Relaxed structures: amorphous Co62B23Fe15

A learned potential made each cell by melting and quenching, and DFT then relaxed it at 0 K.

A cell of the glass, with its volume free (B23Co61Fe15), relaxed in r2SCAN:
99
Lattice="9.8908 0 0 0 9.8908 0 0 0 9.8908" pbc="T T T"
B 3.624 2.209 0.018
B 0.004 2.869 0.111
B 7.894 7.791 0.141
Co 4.232 8.505 0.071
Co 8.052 3.94 0.167
Fe 2.95 6.098 0.194
Co 6.459 9.787 0.415
Co 8.05 1.596 0.518
B 6.139 7.694 0.498
Co 9.683 8.607 0.471
B 2.953 3.879 0.558
Co 5.691 2.385 0.656
Co 1.015 4.587 0.729
Co 9.061 6.249 0.831
Fe 1.757 2.033 1.203
Co 4.735 4.639 1.207
B 4.806 6.725 1.249
Co 4.188 0.691 1.423
Co 6.753 5.933 1.417
Fe 1.893 9.468 1.641
Co 1.129 7.033 1.846
Co 9.614 0.544 1.926
Co 9.452 2.983 2.002
B 8.384 4.721 1.959
Co 7.921 8.31 2.112
Fe 3.273 7.643 2.435
Co 5.487 8.45 2.361
Co 6.777 0.678 2.525
Co 3.411 2.918 2.523
Fe 7.001 3.188 2.478
B 1.363 3.592 2.573
Co 2.707 5.254 2.572
B -0.001 8.583 2.609
Co 0.141 5.136 2.977
B 8.452 1.641 3.083
B 5.093 4.049 3.066
Co 5.054 6.07 3.235
B 6.826 7.19 3.359
Co 3.19 0.356 3.551
Co 1.102 1.777 3.663
Co 7.739 5.448 3.69
B 5.224 0.073 3.777
Co 5.138 2.083 3.784
B 1.15 6.421 4.004
Co 1.467 8.422 4.066
Co 9.024 9.802 4.125
Fe 8.982 7.336 4.236
Fe 9.008 3.197 4.338
Co 1.822 4.105 4.43
Co 4.269 8.181 4.547
Co 6.75 8.888 4.524
Co 7.156 1.5 4.742
Co 6.475 3.999 4.757
Co 4.214 4.391 4.902
Co 2.903 6.358 4.867
Co 3.089 2.315 5.085
Fe 6.126 6.545 5.266
Co 0.011 5.017 5.44
B 0.135 8.921 5.605
Fe 1.708 0.466 5.692
Co 4.432 0.355 5.793
Co 0.601 7.084 6.092
Co 0.712 2.763 6.24
Fe 9.059 0.88 6.299
Co 5.404 2.425 6.325
Co 7.889 3.059 6.349
Co 2.729 8.28 6.402
Fe 8.073 8.253 6.474
Co 8.111 5.805 6.55
Co 6.737 0.42 6.849
Co 2.279 4.394 6.769
Co 5.15 8.273 6.809
B 4.162 3.862 6.855
Fe 4.093 6.038 6.886
Co 6.054 4.613 7.247
Fe 3.165 1.895 7.347
B 6.326 6.649 7.312
Co 0.587 9.221 7.6
B 1.019 1.323 7.681
Co 1.897 6.403 7.849
B 3.637 9.31 7.903
B 7.992 4.18 7.999
Co 9.186 2.479 8.234
Co 0.064 4.89 8.176
B 3.574 7.528 8.283
Fe 6.766 2.405 8.438
Co 9.345 7.299 8.35
Co 6.636 8.272 8.51
Co 8.301 0.002 8.613
Co 5.011 0.771 8.57
Co 1.69 2.986 8.826
Co 4.298 3.725 8.81
Fe 7.505 5.972 8.893
Co 5.151 6.266 9.092
Co 2.643 0.54 9.25
Co 1.849 8.19 9.39
B 6.086 4.359 9.52
Co 0.381 0.841 9.561
B 0.837 6.366 9.623

A cell of the glass, with its volume free (B23Co63Fe15), relaxed in r2SCAN:
101
Lattice="9.9374 0 0 0 9.9374 0 0 0 9.9374" pbc="T T T"
Co 7.382 5.571 0.106
Co 3.483 5.925 0.709
Co 9.128 7.16 0.745
Co 0.84 0.999 0.85
B 5.466 5.297 0.76
Fe 8.069 1.707 0.907
Co 0.423 3.415 0.905
Co 5.399 7.329 0.93
B 2.704 7.829 0.867
Co 6.783 9.332 1.187
B 6.719 4.104 1.363
Fe 1.163 5.766 1.368
B 7.312 7.292 1.437
Co 4.366 9.393 1.439
Co 5.749 1.47 1.637
Co 2.552 3.735 1.582
B 2.318 9.376 1.711
Fe 3.21 1.453 1.8
Co 9.085 9.595 1.835
Fe 4.792 3.733 1.866
Fe 8.632 4.39 1.885
Co 0.929 8.002 2.009
B 1.3 2.222 2.471
B 4.665 5.943 2.454
Co 6.619 5.761 2.559
Co 9.299 1.95 2.849
Co 3.314 7.453 2.756
Co 5.636 8.252 3.108
Co 1.19 0.238 3.23
Fe 6.986 3.046 3.159
Fe 0.791 4.188 3.242
Co 9.152 6.223 3.166
B 4.933 2.329 3.334
Co 7.914 8.118 3.258
B 3.117 9.495 3.311
Co 7.164 0.499 3.372
Co 3.091 5.141 3.427
B 9.919 8.401 3.703
Fe 2.889 2.687 3.819
Co 4.824 0.461 3.898
Co 1.282 6.543 4.08
Co 5.178 4.192 4.221
B 8.108 1.852 4.576
Co 8.902 3.734 4.552
Co 5.176 6.516 4.557
Co 0.708 1.958 4.835
Co 9.022 9.909 4.85
Fe 7.368 5.58 4.886
Co 3.832 8.467 4.946
B 9.741 5.493 5.038
Co 2.672 0.541 5.274
B 3.425 4.089 5.341
Co 1.358 8.506 5.276
Co 6.581 8.579 5.284
Fe 4.584 2.26 5.532
Co 1.379 4.276 5.538
Fe 3.116 6.216 5.627
Fe 9.046 7.444 5.553
Co 6.862 3.34 5.806
B 2.444 2.492 5.899
Co 6.782 0.904 6.089
Co 8.836 2.034 6.407
Co 5.005 4.93 6.557
Co 4.732 9.924 6.608
Co 8.97 4.705 6.768
Fe 1.035 6.306 6.752
Co 0.69 0.202 6.851
Co 4.81 7.497 6.873
Co 7.082 6.792 6.978
Co 8.395 9.134 7.199
Co 0.936 2.57 7.292
B 0.377 8.168 7.286
Co 3.064 3.711 7.371
Co 2.615 8.453 7.367
B 6.331 8.88 7.387
Co 3.018 1.171 7.561
Co 5.337 2.481 7.657
B 7.398 2.404 7.801
Co 6.835 4.588 7.911
Co 3.128 5.941 8.041
Co 9.119 6.667 8.245
Co 9.057 1.174 8.597
Co 0.888 4.6 8.565
Co 6.708 0.6 8.669
B 1.243 0.926 8.699
Co 5.343 6.281 8.768
Co 8.7 3.591 8.947
Co 4.937 8.972 8.972
B 0.407 2.446 9.224
B 3.517 7.583 9.208
Fe 7.232 7.982 9.165
Co 4.458 4.074 9.287
Co 1.448 7.055 9.272
Fe 0.151 8.986 9.256
Co 2.405 2.539 9.439
Co 4.509 1.349 9.547
B 2.524 4.592 9.589
Co 2.586 9.553 9.606
Co 6.446 2.949 9.709
B 8.246 9.746 9.802
B 9.452 5.32 9.911

A cell of the glass, with its volume free (B23Co61Fe15), relaxed in r2SCAN:
99
Lattice="9.8766 0 0 0 9.8766 0 0 0 9.8766" pbc="T T T"
B 7.999 4.03 0.213
Co 9.186 2.406 0.371
Co 7.954 8.64 0.387
Fe 4.556 8.694 0.419
Fe 8.577 6.208 0.659
Co 1.609 2.515 0.946
Co 6.247 0.272 1.163
Fe 1.174 5.345 1.257
Co 0.274 7.949 1.315
Co 6.572 4.975 1.35
Co 3.534 0.778 1.66
Co 3.194 4.288 1.692
Co 4.499 6.439 1.732
Co 1.19 0.247 1.838
Co 8.746 0.471 1.788
Co 4.921 2.816 1.777
Co 6.631 7.6 1.898
Fe 2.531 7.683 1.879
Co 7.349 2.379 2.031
Fe 8.985 4.264 2.108
B 9.78 2.169 2.433
B 2.869 2.516 2.594
B 5.491 1.188 2.698
Co 4.913 8.914 2.809
B 7.056 4.05 3.099
Fe 8.549 8.359 3.052
Co 0.185 6.273 3.174
Co 1.135 3.597 3.272
Co 5.063 4.811 3.313
B 2.967 9.339 3.29
Co 2.534 5.689 3.379
B 5.609 6.728 3.392
Co 7.553 5.906 3.521
Co 7.065 0.487 3.659
Co 1.124 8.521 3.703
Co 1.991 1.191 3.869
Co 5.938 2.723 4.043
Co 8.552 2.908 4.082
Fe 9.515 0.729 4.221
Co 4.284 0.931 4.215
Fe 3.763 7.439 4.232
Co 3.325 3.322 4.416
Co 6.457 8.15 4.492
B 1.734 4.688 4.986
Co 8.813 7.227 5.104
Co 9.511 4.791 5.195
B 4.862 4.203 5.292
Co 5.768 6.004 5.285
Co 1.309 6.743 5.347
Co 2.796 9.203 5.446
Fe 1.189 2.759 5.629
Co 8.011 9.372 5.649
B 1.258 0.678 5.727
Co 7.33 1.807 5.731
B 5.013 2.41 5.764
Co 3.39 5.569 5.795
B 7.694 5.578 5.842
Co 5.561 0.103 5.94
Co 0.42 8.774 6.124
Co 3.215 1.529 6.337
Co 6.481 3.945 6.37
Co 4.693 7.897 6.353
Co 9.493 1.234 6.865
Fe 6.927 7.316 6.925
B 8.562 4.58 7.019
B 9.695 3.282 7.053
Co 1.311 4.793 7.051
B 7.452 0.689 7.332
Fe 3.794 3.64 7.264
Fe 2.542 7.602 7.285
Co 9.305 6.511 7.402
Co 5.022 5.807 7.62
Co 1.726 0.213 7.674
Co 5.637 1.775 7.656
B 2.973 5.572 7.827
Co 8.625 8.966 7.872
Co 7.959 2.84 7.965
Co 3.963 9.812 8.039
B 0.732 8.368 8.096
B 5.755 3.769 8.179
Co 1.28 2.443 8.321
B 4.527 7.82 8.336
Co 6.202 9.117 8.396
Fe 7.271 5.175 8.558
B 7.849 7.267 8.749
Co 9.725 4.426 9.028
Fe 1.225 6.482 9.076
Co 7.711 0.886 9.308
Co 2.365 4.293 9.287
B 9.484 7.764 9.257
B 5.249 0.842 9.436
Co 3.774 2.262 9.41
Co 0.173 0.244 9.511
Co 3.483 6.581 9.511
Fe 5.994 6.876 9.607
B 2.212 0.918 9.671
Co 4.744 4.586 9.744
Co 2.221 8.762 9.65
Co 6.352 2.747 9.826

A cell of the glass, with its volume free (B23Co63Fe15), relaxed in r2SCAN:
101
Lattice="9.959 0 0 0 9.959 0 0 0 9.959" pbc="T T T"
Co 3.248 6.901 0.068
Co 8.632 8.512 0.056
Co 7.66 2.156 0.243
B 9.024 0.528 0.309
Co 6.495 4.345 0.33
Fe 3.853 4.712 0.283
Co 4.101 0.614 0.731
Co 0.222 6.725 0.724
Co 6.512 7.982 0.693
Co 1.945 8.591 0.764
Co 2.748 2.706 0.965
B 5.977 1.514 1.294
Co 8.772 4.325 1.316
Co 1.243 4.446 1.261
B 5.728 9.657 1.48
Fe 9.911 2.037 1.725
Co 5.262 6.159 1.685
Co 7.608 0.232 1.858
Co 9.941 9.323 1.889
Fe 4.099 8.419 1.959
Co 2.176 0.573 2.076
Co 2.52 6.308 2.206
Co 7.741 6.435 2.172
B 6.753 4.642 2.305
Fe 4.874 3.562 2.365
B 0.954 7.602 2.404
B 3.654 1.809 2.547
Co 7.242 2.688 2.518
B 8.384 8.304 2.638
B 0.101 3.827 2.951
Co 6.32 8.336 3.042
Co 5.396 0.938 3.102
Co 0.038 5.923 3.072
Co 1.944 2.776 3.259
B 1.689 4.749 3.285
Co 2.334 8.568 3.486
Fe 0.719 0.474 3.811
Co 4.162 6.868 3.818
Fe 8.218 4.595 3.878
Co 5.965 5.506 3.943
B 7.09 1.291 4.086
B 4.211 2.394 4.106
Co 8.421 9.741 4.116
Co 9.102 2.327 4.222
Fe 3.57 4.446 4.332
Co 3.152 0.686 4.371
Co 7.842 7.233 4.433
Co 0.214 8.05 4.379
Co 4.765 8.978 4.534
Co 1.896 6.298 4.634
Fe 6.135 3.19 4.826
Fe 0.673 4.108 5.079
Co 1.371 1.91 5.44
Co 5.294 1.046 5.631
B 7.143 5.486 5.607
B 9.602 0.648 5.653
B 3.823 6.115 5.678
Fe 9.386 6.059 5.711
Co 6.813 9.009 5.728
Fe 3.091 8.117 5.782
Co 7.75 1.309 5.985
Co 3.566 2.633 6.043
Co 5.667 6.942 5.986
Co 8.158 3.737 6.138
Co 1.338 9.559 6.106
B 3.333 0.368 6.406
Co 9.03 8.671 6.385
Co 5.009 4.639 6.545
B 7.683 7.056 6.541
Co 2.472 4.984 6.601
Co 1.261 7.212 6.919
B 1.601 3.231 6.978
Co 4.897 8.938 7.112
Co 9.7 2.178 7.157
B 6.38 0.475 7.297
Co 0.159 4.681 7.412
Co 2.02 1.356 7.648
Co 6.289 2.649 7.627
Co 7.121 5.386 7.658
Co 3.658 6.76 7.676
Co 4.443 1.03 8.055
Co 7.015 8.159 8.107
Co 8.23 0.557 8.222
Co 9.324 6.871 8.191
Co 3.392 3.463 8.257
Co 2.654 9.062 8.277
Co 0.312 9.265 8.348
B 5.332 4.325 8.541
Fe 8.447 3.659 8.69
Co 1.733 5.616 8.888
B 1.293 7.587 9.032
Fe 1.125 3.197 9.149
Co 5.474 6.341 9.058
B 9.513 1.8 9.188
B 3.018 1.694 9.299
Co 4.643 8.602 9.433
Fe 6.336 0.308 9.457
B 9.856 5 9.572
Co 5.079 2.596 9.787
Fe 7.886 6.167 9.804
Co 1.208 0.843 9.939
